Relaxed structures from a DFT study of C on O's site in a stack of amorphous Al2O3 between Mo(110) electrodes with 6.2 more O per nm²

They can include metastable forms and reference structures, such as a clean host or a free molecule. Learned potentials proposed many of the starting structures, and made any amorphous part.

A periodic cell (Al66CMo80O112), relaxed in r2SCAN:
259
Lattice="10.3305 0 0 -0.961 10.8722 0 -0.2995 -0.2662 28.168" pbc="T T T"
Mo 9.436 2.895 0.017
Mo 6.583 3.777 0.039
Mo 8.857 5.766 0.011
Mo 3.477 9.858 0.048
Mo 6.943 1.049 0.111
Mo 4.324 1.621 0.08
Mo 1.126 5.221 0.095
Mo 0.897 10.547 0.096
Mo 3.623 7.184 0.176
Mo 2.747 3.364 2.143
Mo -0.399 9.492 2.131
Mo 7.329 10.095 2.121
Mo 2.997 0.641 2.205
Mo 0.352 1.315 2.238
Mo 8.021 1.946 2.216
Mo 5.372 2.651 2.24
Mo 0.079 4.006 2.23
Mo 7.758 4.721 2.179
Mo 5.132 5.38 2.23
Mo 2.499 6.077 2.208
Mo -0.158 6.808 2.213
Mo 7.518 7.454 2.162
Mo 4.907 8.1 2.189
Mo 4.691 10.766 2.241
Mo 2.218 8.807 2.272
Mo 9.479 0.288 4.438
Mo 6.863 0.947 4.446
Mo 4.194 1.642 4.445
Mo 1.553 2.33 4.436
Mo 9.236 3.014 4.423
Mo 6.601 3.669 4.446
Mo 3.954 4.381 4.438
Mo 1.307 5.061 4.434
Mo 8.981 5.736 4.426
Mo 6.349 6.427 4.409
Mo 3.73 7.105 4.447
Mo 1.064 7.784 4.405
Mo 8.733 8.472 4.423
Mo 3.482 9.802 4.449
Mo 0.81 10.487 4.444
Mo 6.127 9.146 4.466
Mo 5.415 2.639 6.643
Mo 2.738 3.332 6.63
Mo 7.751 4.675 6.583
Mo 5.138 5.348 6.639
Mo -0.165 6.753 6.589
Mo 2.326 8.807 6.625
Mo 3.018 0.631 6.69
Mo 0.363 1.272 6.686
Mo 8.039 1.94 6.711
Mo 0.094 4.004 6.659
Mo 2.505 6.02 6.651
Mo 7.555 7.41 6.685
Mo -0.354 9.465 6.681
Mo 4.941 8.06 6.752
Mo 7.346 10.098 6.776
Mo 4.717 10.797 6.783
Mo 9.168 3.017 8.742
Mo 8.973 5.657 8.715
Mo 1.313 7.782 8.738
Mo 4.138 1.631 8.819
Mo 3.991 4.258 8.814
Mo 1.289 5.075 8.757
Mo 6.414 6.239 8.826
Mo 1.497 2.311 8.869
Mo 6.647 3.615 8.871
Mo 3.789 7.163 8.928
Mo 3.559 9.703 8.948
Mo 0.891 10.369 8.95
Mo 9.48 0.243 9.028
Mo 9.051 8.412 8.958
Mo 6.301 9.007 9.007
Mo 6.799 0.962 9.058
C 0.02 6.661 9.796
O 4.99 0.392 10.235
O 2.594 1.129 10.173
O 2.26 3.893 10.2
O 4.557 5.745 10.2
O 7.36 7.636 10.162
O -0.091 2.083 10.277
O 6.89 10.537 10.342
O -0.681 9.962 10.363
O 4.581 8.534 10.452
O 6.487 4.32 10.927
Al 3.688 0.465 11.581
O 7.11 1.603 11.749
Al 0.011 6.807 11.675
Al 2.685 3.348 11.797
Al 5.209 5.239 11.805
Al 7.45 7.403 11.915
Al 8.031 0.169 12.098
O 3.958 2.167 12.123
Al -0.145 2.276 12.058
Al 7.249 3.247 12.086
O 8.75 6.309 12.269
O 5.796 6.861 12.325
O 0.384 8.371 12.273
Al -0.48 9.983 12.289
O 9.744 0.628 12.434
Al 4.523 8.232 12.366
O 7.897 9.05 12.387
O 1.276 10.613 12.38
O 8.968 3.522 12.466
O 3.582 4.723 12.58
O 2.952 7.417 12.627
O 3.667 10.001 12.607
O 0.783 5.618 12.725
O 1.357 2.851 12.857
Al 1.959 8.992 12.873
O 5.989 3.927 13.323
Al 9.488 4.963 13.424
Al 2.412 5.888 13.374
Al 4.645 2.702 13.655
O 6.522 10.613 13.785
Al 7.784 9.422 14.144
Al 4.725 10.495 14.136
O 4.953 8.617 14.152
O 5.532 1.405 14.325
O -0.821 9.722 14.294
O 8.099 5.389 14.489
O 1.749 8.688 14.572
Al 1.688 3.281 14.746
O 0.022 4.113 14.799
O 3.333 2.572 14.852
Al 6.701 4.377 14.948
O 2.19 5.171 14.996
O 7.364 7.986 15.033
O 7.938 3.082 15.431
O -0.225 7.013 15.423
Al 0.149 8.791 15.442
Al 8.366 6.661 15.617
Al 5.575 7.753 15.626
O 3.654 10.533 15.622
O 5.83 5.897 15.673
Al 2.815 9.067 15.919
Al 4.646 1.544 15.981
O 5.514 3.424 16.12
Al 0.771 5.65 16.115
O 0.931 2.372 16.22
Al 9.564 3.214 16.248
O 3.876 7.752 16.373
O 1.324 9.333 16.816
Al 7.078 2.674 16.928
O 6.296 9.145 17.002
O 9.148 9.173 17.012
O 6.134 1.173 17.099
O -0.47 4.768 17.149
Al 5.542 5.001 17.254
O 8.059 6.703 17.337
O 1.685 6.456 17.445
O 3.451 1.429 17.474
O 8.738 2.171 17.59
Al 1.712 1.755 17.665
Al 7.731 8.394 17.708
O 7.095 4.279 17.811
Al 3.544 6.73 17.782
O 3.823 4.856 17.916
Al 5.664 10.537 17.887
Al 0.148 9.625 18.011
O 5.395 6.665 18.144
Al 8.658 5.293 18.496
O 1.141 0.37 18.632
O 4.161 9.941 18.572
Al 4.145 0.528 18.84
O 1.647 3.021 18.929
Al 1.115 6.877 19.082
O 7.539 0.338 19.287
Al 8.452 1.956 19.317
Al 2.934 4.195 19.254
O 2.927 7.611 19.277
O -0.549 6.458 19.474
O 7.531 8.242 19.508
O 0.303 8.665 19.474
O 9.246 3.839 19.707
Al 6.246 6.887 19.651
O 7.446 5.687 19.925
O 2.191 10.38 19.909
O 5.1 1.371 19.977
O 2.013 5.514 20.045
Al 3.386 9.12 20.141
Al 0.409 3.062 20.188
O 9.918 1.453 20.322
O 7.147 2.757 20.282
Al 9.138 7.933 20.403
Al 0.535 10.629 20.448
O 3.783 3.531 20.65
Al 6.467 0.4 20.789
O 4.892 6.646 20.765
Al 7.733 4.312 20.933
Al 5.441 2.813 21.04
Al 3.127 6.56 20.991
O 4.757 9.641 21.145
O -0.907 9.794 21.293
O 2.581 8.111 21.684
Al 9.494 0.484 21.834
O 1.923 0.73 21.83
O 1.09 3.525 21.794
O 6.095 4.389 21.866
O 6.903 10.578 21.934
O 6.024 1.532 22.206
Al 2.874 3.789 22.211
O 9.068 7.523 22.191
O 8.862 4.699 22.285
O 3.424 5.481 22.429
Al 5.305 5.912 22.419
Al 5.872 9.185 22.448
O 8.911 2.098 22.471
O 6.277 7.477 22.655
Al -0.373 3.453 22.829
Al -1.009 9.137 23.142
Al 2.965 0.852 23.189
Al 7.368 1.901 23.23
O 3.642 2.542 23.195
Al 8.92 6.127 23.284
Al 2.203 8.535 23.348
O -0.166 0.104 23.499
O 2.837 10.165 23.66
O 0.504 8.56 23.878
O 5.336 9.19 24.153
O 7.108 3.277 24.305
O 0.034 5.767 24.278
O 5.156 5.897 24.313
O 7.915 8.959 24.335
O 0.14 3.008 24.41
O 7.606 6.116 24.434
Al 6.59 7.662 24.543
O 7.356 0.809 24.612
O 2.512 7.285 24.594
Al 0.469 1.246 24.739
O 2.196 1.283 24.748
O 2.568 4.295 24.846
Al 4.141 10.258 24.939
Al 6.458 4.777 25.04
Al 3.494 5.839 25.021
Al 3.539 2.636 25.138
Al 0.699 7.241 25.199
Al 7.536 10.487 25.231
O 4.838 1.119 25.3
Al 0.832 4.43 25.346
Al 6.297 2.13 25.49
O 5.112 3.557 25.693
O 9.899 0.424 25.995
O 1.209 5.942 26.442
O 6.599 7.693 26.444
O -0.345 8.055 26.463
O 4.159 9.426 26.485
O 4.082 5.857 26.736
O 0.393 3.441 26.846
O 7.052 4.938 26.794
O 7.318 2.264 26.938
O 3.003 2.595 26.939
O 6.791 10.359 26.904
Mo 8.402 7.873 27.875
Mo 5.906 6.304 27.951
Mo 5.707 8.88 27.968
Mo 9.421 0.204 28.068
Mo 3.888 4.184 28.101
Mo 1.374 2.12 28.163
Mo 0.724 7.477 28.155

A periodic cell (Al66Mo80O113), relaxed in r2SCAN:
259
Lattice="10.3305 0 0 -0.961 10.8722 0 -0.2995 -0.2662 28.168" pbc="T T T"
Mo 1.656 2.406 0.004
Mo 9.418 2.922 0.021
Mo 6.561 3.791 0.034
Mo 8.838 5.788 0.017
Mo 6.921 1.072 0.111
Mo 4.308 1.64 0.093
Mo 1.103 5.237 0.1
Mo 3.461 9.885 0.057
Mo 0.871 10.569 0.099
Mo 3.604 7.202 0.182
Mo -0.414 9.518 2.132
Mo 7.308 10.121 2.123
Mo 2.978 0.665 2.217
Mo 0.333 1.344 2.24
Mo 7.998 1.972 2.217
Mo 5.356 2.673 2.248
Mo 2.725 3.391 2.159
Mo 0.055 4.035 2.236
Mo 7.735 4.745 2.181
Mo 5.113 5.401 2.233
Mo 2.477 6.101 2.213
Mo -0.177 6.833 2.22
Mo 7.498 7.478 2.166
Mo 4.884 8.123 2.194
Mo 2.2 8.832 2.272
Mo 4.669 10.785 2.251
Mo 9.456 0.323 4.435
Mo 4.178 1.664 4.449
Mo 1.528 2.364 4.443
Mo 9.206 3.051 4.427
Mo 3.932 4.408 4.439
Mo 1.276 5.099 4.444
Mo 8.965 5.763 4.444
Mo 6.328 6.45 4.412
Mo 1.044 7.811 4.416
Mo 8.713 8.499 4.418
Mo 0.803 10.518 4.442
Mo 6.841 0.978 4.452
Mo 6.582 3.693 4.454
Mo 3.705 7.136 4.451
Mo 6.102 9.17 4.47
Mo 3.464 9.824 4.458
Mo 5.402 2.662 6.645
Mo 2.726 3.349 6.617
Mo 7.744 4.738 6.624
Mo 5.105 5.374 6.623
Mo 7.528 7.44 6.646
Mo -0.368 9.523 6.639
Mo 3.004 0.647 6.695
Mo 0.339 1.325 6.676
Mo 8.025 1.989 6.722
Mo 0.063 4.065 6.669
Mo 2.467 6.052 6.659
Mo -0.202 6.802 6.679
Mo 2.276 8.81 6.673
Mo 5.668 -0.065 6.796
Mo 4.909 8.087 6.755
Mo 7.31 10.144 6.753
Mo 9.133 3.103 8.746
Mo 1.281 5.038 8.719
Mo 4.128 1.644 8.816
Mo 3.979 4.277 8.802
Mo 8.925 5.883 8.801
Mo 6.32 6.216 8.772
Mo 8.988 8.696 8.819
Mo 1.487 2.351 8.873
Mo 6.634 3.616 8.907
Mo 1.277 7.776 8.876
Mo 0.928 10.39 8.943
Mo 9.478 0.356 9.029
Mo 6.788 0.983 9.047
Mo 3.689 7.177 8.956
Mo 6.326 8.969 8.98
Mo 3.538 9.71 8.969
O 0.286 6.31 10.069
O 7.604 7.401 10.055
O 4.989 0.403 10.233
O 2.581 1.155 10.182
O 2.274 3.896 10.211
O 4.551 5.771 10.188
O -0.116 2.113 10.275
O -0.676 10.049 10.344
O 6.87 10.556 10.335
O 4.593 8.536 10.457
O 6.491 4.327 10.944
Al 3.677 0.455 11.57
Al 0.084 6.736 11.732
O 7.094 1.632 11.758
Al 2.704 3.332 11.799
Al 5.205 5.247 11.783
Al 7.512 7.329 11.831
Al 8.016 0.205 12.063
O 3.969 2.147 12.133
Al -0.13 2.257 12.063
Al 7.262 3.266 12.106
O 0.448 8.353 12.105
O 8.816 6.246 12.234
Al -0.476 9.963 12.242
O 5.845 6.859 12.275
Al 4.553 8.22 12.347
O 7.958 8.962 12.315
O 9.736 0.612 12.427
O 1.273 10.6 12.389
O 8.989 3.503 12.486
O 3.608 4.71 12.584
O 2.987 7.387 12.626
O 3.666 9.981 12.599
O 0.832 5.593 12.8
Al 1.984 8.978 12.84
O 1.372 2.835 12.863
O 6.007 3.909 13.342
Al 2.47 5.87 13.42
Al 9.517 4.925 13.456
Al 4.678 2.668 13.656
O 6.523 10.541 13.705
O 4.955 8.585 14.147
Al 7.793 9.354 14.058
Al 4.731 10.463 14.119
O -0.809 9.65 14.225
O 5.568 1.373 14.331
O 8.111 5.375 14.477
O 1.739 8.639 14.534
Al 1.716 3.254 14.756
O 0.048 4.095 14.825
O 3.358 2.536 14.851
Al 6.716 4.36 14.957
O 2.228 5.135 15.027
O 7.372 7.97 15.026
O 7.957 3.069 15.438
O -0.216 6.981 15.418
Al 0.145 8.765 15.427
Al 8.371 6.644 15.614
Al 5.586 7.739 15.631
O 3.653 10.502 15.601
O 5.85 5.881 15.676
Al 2.813 9.032 15.881
Al 4.658 1.508 15.979
O 5.529 3.404 16.123
Al 0.781 5.62 16.123
O 0.947 2.343 16.22
Al 9.579 3.188 16.265
O 3.878 7.727 16.364
O 1.33 9.32 16.781
Al 7.087 2.651 16.929
O 6.301 9.123 17.006
O 9.166 9.159 16.984
O 6.145 1.145 17.095
O -0.457 4.741 17.164
Al 5.551 4.982 17.256
O 8.077 6.688 17.335
O 1.69 6.439 17.445
O 3.462 1.403 17.472
O 8.748 2.147 17.595
Al 1.726 1.734 17.663
Al 7.751 8.383 17.697
O 7.107 4.261 17.809
Al 3.548 6.716 17.784
O 3.832 4.839 17.917
Al 5.672 10.515 17.898
Al 0.169 9.596 17.999
O 5.401 6.65 18.139
Al 8.662 5.27 18.5
O 1.14 0.348 18.614
O 4.167 9.926 18.587
Al 4.148 0.508 18.846
O 1.66 2.998 18.932
Al 1.108 6.853 19.08
O 7.546 0.33 19.294
Al 8.464 1.949 19.326
Al 2.945 4.179 19.255
O 2.936 7.596 19.28
O 0.302 8.595 19.426
O -0.545 6.402 19.499
O 7.549 8.225 19.497
Al 6.253 6.877 19.646
O 9.245 3.803 19.712
O 7.442 5.667 19.92
O 2.167 10.362 19.9
O 5.096 1.357 19.985
O 2.021 5.497 20.039
Al 0.422 3.058 20.195
Al 3.373 9.109 20.154
O 9.953 1.432 20.324
O 7.144 2.743 20.284
Al 1.483 -0.163 20.445
Al 9.155 7.907 20.391
O 3.786 3.52 20.655
Al 6.469 0.392 20.792
O 4.902 6.64 20.765
Al 7.727 4.3 20.939
Al 5.439 2.802 21.046
Al 3.134 6.552 20.981
O 4.749 9.64 21.156
O -0.87 9.799 21.277
O 2.584 8.102 21.683
Al 9.493 0.476 21.836
O 1.954 0.786 21.82
O 1.091 3.534 21.799
O 6.094 4.381 21.87
O 6.912 10.562 21.929
O 6.03 1.523 22.211
Al 2.877 3.788 22.215
O 9.063 7.526 22.184
O 8.859 4.699 22.286
O 3.426 5.479 22.424
Al 5.303 5.907 22.424
O 8.911 2.099 22.457
Al 5.869 9.184 22.456
O 6.267 7.477 22.668
Al -0.374 3.454 22.83
Al -1.003 9.137 23.134
Al 2.978 0.864 23.197
Al 7.372 1.914 23.23
O 3.655 2.554 23.207
Al 8.915 6.129 23.283
Al 2.2 8.53 23.345
O -0.142 0.105 23.483
O 2.83 10.163 23.659
O 0.502 8.555 23.875
O 5.342 9.205 24.163
O 7.108 3.287 24.305
O 0.029 5.767 24.277
O 5.148 5.89 24.317
O 7.917 8.967 24.33
O 0.137 3.005 24.411
O 7.603 6.122 24.437
Al 6.594 7.671 24.549
O 7.373 0.825 24.611
O 2.509 7.285 24.595
Al 0.471 1.242 24.739
O 2.2 1.289 24.751
O 2.563 4.3 24.852
Al 4.127 10.254 24.946
Al 6.454 4.783 25.046
Al 3.489 5.842 25.03
Al 3.538 2.645 25.148
Al 0.692 7.242 25.202
Al 7.525 10.486 25.239
O 4.841 1.119 25.294
Al 0.826 4.433 25.349
Al 6.297 2.133 25.487
O 5.114 3.557 25.7
O 9.898 0.415 25.991
O 1.2 5.949 26.444
O 6.589 7.71 26.446
O -0.361 8.058 26.46
O 4.137 9.417 26.488
O 4.071 5.867 26.745
O 0.376 3.455 26.849
O 7.038 4.956 26.8
O 7.308 2.28 26.94
O 2.992 2.607 26.947
O 6.771 10.377 26.906
Mo 8.387 7.896 27.878
Mo 5.889 6.323 27.958
Mo 5.687 8.896 27.972
Mo 9.401 0.226 28.07
Mo 3.859 4.204 28.12
Mo 0.704 7.495 28.158
